Relaxed surfaces of Cs8RuHg7H8F48 (P1)

Miller indices refer to the conventional cell with roughly a = 10.7 Å, b = 11.8 Å, c = 12.0 Å, alpha = 110.4°, beta = 110.7°, gamma = 106.0°. A slab's termination, or an adsorbate's site, needn't be the most stable one. Unless it was free, the lattice is the bulk crystal's, which may come from another functional.

A (010) slab (16 Cs, 96 F, 16 H, 14 Hg and 2 Ru atoms, net moment 6.2 μB), relaxed in r2SCAN with the first 72 atoms held:
144
Lattice="10.8932 0 0 4.312 11.2552 0 0 0 35.4965" pbc="T T F"
F 4.812 0.68 13.217
Hg 6.673 1.177 13.239
F 1.907 2.483 13.243
F 6.075 3.019 13.231
Cs 7.535 5.798 13.23
F 8.506 1.756 13.274
F 3.762 4.894 13.256
Hg 3.181 6.742 13.306
F 5.002 7.359 13.274
F 9.404 8.359 13.289
F 13.457 8.577 13.349
H 8.54 8.873 13.292
F 7.314 9.449 13.276
F 11.547 10.585 13.274
Cs 4.275 11.125 13.269
F 12.219 6.235 13.359
F 10.17 4.062 13.846
F 10.705 2.128 15.602
Cs 3.905 2.823 15.623
F 12.141 4.328 15.617
H 8.048 0.295 15.712
F 6.832 0.928 15.693
Ru 10.325 3.943 15.698
F 5.652 5.455 15.69
H 4.787 5.967 15.693
F 3.552 6.534 15.697
Cs 11.262 8.525 15.733
F 8.888 10.346 15.744
F 13.202 11.008 15.726
F 2.099 0.211 15.77
F 8.501 3.621 15.838
F 7.759 7.847 15.752
F 5.271 9.052 15.773
Hg 7.095 9.659 15.769
F 9.925 5.764 15.857
F 10.514 3.825 17.606
H 11.986 3.124 17.891
F 1.823 2.532 17.991
F 12.227 6.206 18.002
Hg 6.581 1.187 18.135
F 8.411 1.783 18.111
F 5.958 3.017 18.108
F 3.75 4.848 18.087
Hg 3.195 6.702 18.097
F 13.491 8.548 18.083
F 11.483 10.599 18.149
F 4.73 0.658 18.178
Cs 7.498 5.729 18.194
F 5.022 7.293 18.167
F 7.279 9.417 18.243
Cs 15.102 11.164 18.197
F 9.361 8.326 18.261
H 8.489 8.84 18.266
F 10.962 2.199 20.406
F 12.173 4.641 20.424
Hg 10.336 4.037 20.543
F 5.47 5.193 20.522
H 4.654 5.77 20.52
F 3.455 6.452 20.522
Cs 11.456 8.479 20.463
F 4.805 9.208 20.477
H 7.905 0.414 20.595
F 6.678 0.993 20.574
Cs 3.629 2.72 20.581
F 8.468 3.506 20.552
F 9.705 5.882 20.572
F 13.082 11.156 20.587
F 2.062 0.142 20.687
F 7.202 7.481 20.712
Hg 6.789 9.432 20.678
F 8.754 9.701 21.177
H 9.078 8.784 22.33
F 8.336 1.568 8.022
F 4.453 5.257 8.18
Hg 6.488 1.05 8.322
F 5.981 2.929 8.266
F 5.368 7.826 8.264
F 9.038 8.335 8.313
F 11.306 10.436 8.262
F 4.607 0.593 8.434
F 1.447 2.783 8.514
Hg 3.628 6.983 8.5
H 11.506 3.39 8.568
Cs 7.751 5.516 8.604
F 12.766 6.181 8.584
Cs 10.867 0.203 8.723
F 13.69 8.731 8.657
F 10.409 4.036 8.756
H 9.022 8.974 9.021
F 8.914 9.769 10.355
Cs 3.783 2.851 10.482
F 6.784 0.947 10.73
F 2.273 0.208 10.775
H 7.939 0.281 10.765
F 7.318 7.544 10.795
F 13.087 10.965 10.784
F 8.28 3.613 10.915
F 5.621 5.263 10.894
H 4.799 5.84 10.914
F 3.625 6.519 10.859
Cs 11.473 8.357 10.874
Hg 6.959 9.499 10.852
F 4.966 9.279 10.955
F 10.61 1.951 11.129
Hg 10.234 3.885 11.101
F 9.849 5.828 11.154
F 12.178 4.173 11.526
H 1.633 3.203 12.68
F 8.152 1.769 22.938
F 5.707 2.989 22.911
F 10.648 3.757 22.936
F 12.229 6.337 22.87
Hg 3.198 6.833 22.934
F 5.03 7.413 22.95
F 9.441 8.101 22.901
F 13.503 8.684 22.86
F 4.486 0.633 23
Hg 6.336 1.148 22.987
F 1.828 2.631 23.007
H 11.871 3.153 22.962
F 3.754 4.98 22.98
F 11.231 10.549 22.974
Cs 10.619 0.194 23.224
Cs 7.309 5.542 23.176
F 6.857 9.602 23.379
F 2.259 0.189 25.226
F 9.708 5.938 25.163
F 8.763 9.982 25.217
F 6.402 1.378 25.331
F 8.73 3.412 25.25
Hg 10.488 4.185 25.345
F 3.09 6.846 25.314
F 7.32 7.797 25.261
F 5.118 9.284 25.297
Ru 6.941 9.609 25.271
Cs 3.785 2.853 25.444
Cs 11.509 8.549 25.368
F 8.334 0.066 25.529
H 7.526 0.677 25.511
F 12.216 5.014 25.544
H 4.232 6.149 25.537
F 11.284 2.46 25.638
F 5.041 5.556 25.593
F 6.995 9.646 27.108

A (010) slab (16 Cs, 96 F, 16 H, 14 Hg and 2 Ru atoms, net moment 8.1 μB), relaxed in r2SCAN with the first 88 atoms held:
144
Lattice="10.8932 0 0 4.312 11.2552 0 0 0 35.7711" pbc="T T F"
F 4.812 0.68 13.106
Hg 6.673 1.177 13.128
F 1.907 2.483 13.132
F 6.075 3.019 13.12
F 3.762 4.894 13.145
Cs 7.535 5.798 13.119
F 8.506 1.756 13.163
F 12.219 6.235 13.248
Hg 3.181 6.742 13.196
F 5.002 7.359 13.163
F 9.404 8.359 13.178
F 13.457 8.577 13.238
H 8.54 8.873 13.181
F 7.314 9.449 13.165
F 11.547 10.585 13.163
Cs 4.275 11.125 13.158
F 10.17 4.062 13.735
F 10.705 2.128 15.491
Cs 3.905 2.823 15.512
F 12.141 4.328 15.506
H 8.048 0.295 15.601
F 6.832 0.928 15.582
Ru 10.325 3.943 15.587
F 5.652 5.455 15.579
H 4.787 5.967 15.582
F 3.552 6.534 15.586
F 7.759 7.847 15.641
Cs 11.262 8.525 15.622
F 8.888 10.346 15.633
F 13.202 11.008 15.615
F 2.099 0.211 15.659
F 8.501 3.621 15.727
F 9.925 5.764 15.747
F 5.271 9.052 15.662
Hg 7.095 9.659 15.658
F 10.514 3.825 17.495
H 11.986 3.124 17.78
F 1.823 2.532 17.88
F 12.227 6.206 17.891
Hg 6.581 1.187 18.024
F 8.411 1.783 18
F 5.958 3.017 17.998
F 3.75 4.848 17.976
Hg 3.195 6.702 17.986
F 13.491 8.548 17.972
F 11.483 10.599 18.038
F 4.73 0.658 18.068
Cs 7.498 5.729 18.083
F 5.022 7.293 18.056
F 7.279 9.417 18.132
Cs 15.102 11.164 18.086
F 9.361 8.326 18.15
H 8.489 8.84 18.155
F 10.962 2.199 20.295
F 12.173 4.641 20.313
F 8.468 3.506 20.441
Hg 10.336 4.037 20.432
F 5.47 5.193 20.411
H 4.654 5.77 20.409
F 3.455 6.452 20.411
Cs 11.456 8.479 20.352
F 4.805 9.208 20.366
H 7.905 0.414 20.484
F 6.678 0.993 20.463
Cs 3.629 2.72 20.47
F 9.705 5.882 20.461
F 13.082 11.156 20.476
F 2.062 0.142 20.576
F 7.202 7.481 20.601
Hg 6.789 9.432 20.567
F 8.754 9.701 21.066
H 9.078 8.784 22.219
Cs 10.712 0.173 22.82
F 12.301 6.31 22.807
Hg 3.268 6.807 22.829
F 9.395 8.113 22.833
F 13.563 8.649 22.821
F 11.25 10.524 22.846
F 4.502 0.61 22.949
Hg 6.357 1.117 22.896
F 8.179 1.734 22.864
F 1.687 2.734 22.879
F 5.74 2.951 22.939
H 11.717 3.248 22.882
F 10.49 3.824 22.866
F 3.83 4.959 22.863
Cs 7.452 5.5 22.858
F 5.101 7.386 22.864
F 7.948 0.666 7.768
F 5.422 7.568 7.944
F 4.276 5.115 8.068
F 5.917 2.512 8.214
Hg 6.059 0.544 8.308
Hg 3.608 6.935 8.298
F 10.474 9.84 8.251
F 1.488 2.874 8.427
F 13.845 8.767 8.407
H 11.465 3.328 8.462
Cs 7.577 5.171 8.467
F 12.669 6.312 8.486
Cs 10.768 0.345 8.579
F 4.106 0.442 8.603
F 10.232 3.74 8.614
Cs 3.816 3.038 10.407
F 7.966 7.961 10.395
F 5.473 9.25 10.486
F 6.846 0.785 10.62
H 7.994 0.137 10.653
F 5.687 5.581 10.731
F 3.62 6.651 10.722
Cs 11.415 8.278 10.746
Hg 7.331 9.771 10.726
F 13.148 10.82 10.677
H 4.806 6.094 10.764
F 8.175 3.554 10.867
F 9.728 5.79 10.922
F 9.173 10.338 10.869
F 2.347 0.329 10.951
Hg 10.162 3.835 10.989
F 10.593 1.892 11.078
F 12.126 4.15 11.419
H 1.596 3.18 12.553
F 6.794 9.721 23.236
F 7.273 7.77 24.964
F 8.762 9.925 25.04
F 9.628 5.886 25.131
Ru 6.942 9.578 25.112
F 2.299 0.157 25.24
F 6.375 1.29 25.239
F 8.582 3.399 25.196
F 3.16 6.764 25.19
F 5.119 9.291 25.198
Hg 10.355 4.115 25.303
F 8.362 0.012 25.418
H 7.557 0.598 25.418
Cs 3.752 2.869 25.352
H 4.332 6.085 25.429
Cs 11.534 8.471 25.384
F 11.102 2.366 25.54
F 12.109 4.877 25.506
F 5.135 5.499 25.499
F 7.103 9.441 26.976
H 8.549 8.741 27.459
F 9.401 8.374 27.608
